Relaxed point defects in NiTi6Pd (P4mm)

Each is one defect in a periodic cell, named by the atoms that it adds and removes. Nearby atoms may have rearranged, and its site needn't be the most stable one. Unless it was free, the lattice is the bulk crystal's, which may come from another functional.

One Ni vacancy (Ni9Pd10Ti60, net moment 0.3 μB), relaxed in r2SCAN:
79
Lattice="-3.02 9.0599 0 -9.0599 -3.02 0 3.02 3.02 13.8141" pbc="T T T"
Ni -3.135 0.008 0.001
Ni -9.048 0.114 0
Ni -9.045 2.967 -0.001
Ni -3.033 3.073 -0.001
Ni -3.031 5.927 0.001
Ni -8.946 6.031 0
Ni -6.094 6.029 0
Ti -7.584 -1.546 1.471
Ti -7.533 1.501 1.517
Ti -4.522 1.523 1.516
Ti -1.472 1.477 1.471
Ti -7.558 4.515 1.516
Ti -4.546 4.537 1.512
Ti -1.508 4.529 1.513
Ti -10.607 4.567 1.463
Ti -7.553 7.55 1.517
Ti -4.497 7.59 1.464
Ti -9.056 -0.015 3.272
Ti -6.049 -0.019 3.277
Ti -3.004 0.001 3.271
Ti -9.08 3.032 3.267
Ti -6.038 3.019 3.295
Ti -3.001 3.011 3.268
Ti -9.079 6.038 3.271
Ti -6.029 6.06 3.267
Ti -3.023 6.059 3.261
Ti -3.02 9.059 3.351
Pd -7.55 -1.513 5.028
Pd -7.561 1.515 4.981
Pd -4.521 1.508 4.982
Pd -1.512 1.517 5.011
Pd -7.552 4.538 4.963
Pd -4.515 4.539 4.967
Pd -1.516 4.539 4.97
Pd -7.545 7.544 4.984
Pd -4.53 7.539 5.021
Pd -1.517 7.538 5.021
Ti -6.036 0.006 6.674
Ti -3.017 -0.002 6.685
Ti -9.061 3.022 6.695
Ti -6.038 3.034 6.667
Ti -3.02 3.033 6.695
Ti -0.013 3.032 6.685
Ti -9.053 6.027 6.686
Ti -6.036 6.027 6.696
Ti -3.02 6.03 6.728
Ti -3.026 9.053 6.71
Ti -7.54 1.523 8.476
Ti -4.531 1.514 8.475
Ti -1.516 1.515 8.514
Ti -7.543 4.523 8.519
Ti -4.539 4.509 8.527
Ti -1.495 4.526 8.529
Ti -7.553 7.544 8.479
Ti -4.547 7.548 8.52
Ti -1.5 7.56 8.52
Ti -1.514 10.58 8.473
Ti -6.041 0.002 10.427
Ti -6.028 2.968 10.521
Ti -3.041 2.972 10.51
Ti 0.05 3.033 10.513
Ti -3.019 6.041 10.482
Ti 0.048 6.021 10.511
Ti -6.083 6.057 10.509
Ti -6.09 9.048 10.513
Ti -3.003 9.104 10.501
Ti -0.014 9.109 10.512
Ti -1.508 1.509 12.312
Ti -7.551 4.531 12.315
Ti -4.511 4.513 12.314
Ti -1.491 4.548 12.312
Ti -4.547 7.533 12.312
Ti -1.529 7.569 12.311
Ti -4.568 1.458 12.385
Ti 1.56 4.489 12.386
Ti -7.6 7.588 12.378
Ti -1.471 10.618 12.378
Ni -2.966 3.031 13.812
Ni -3.02 6.039 13.804
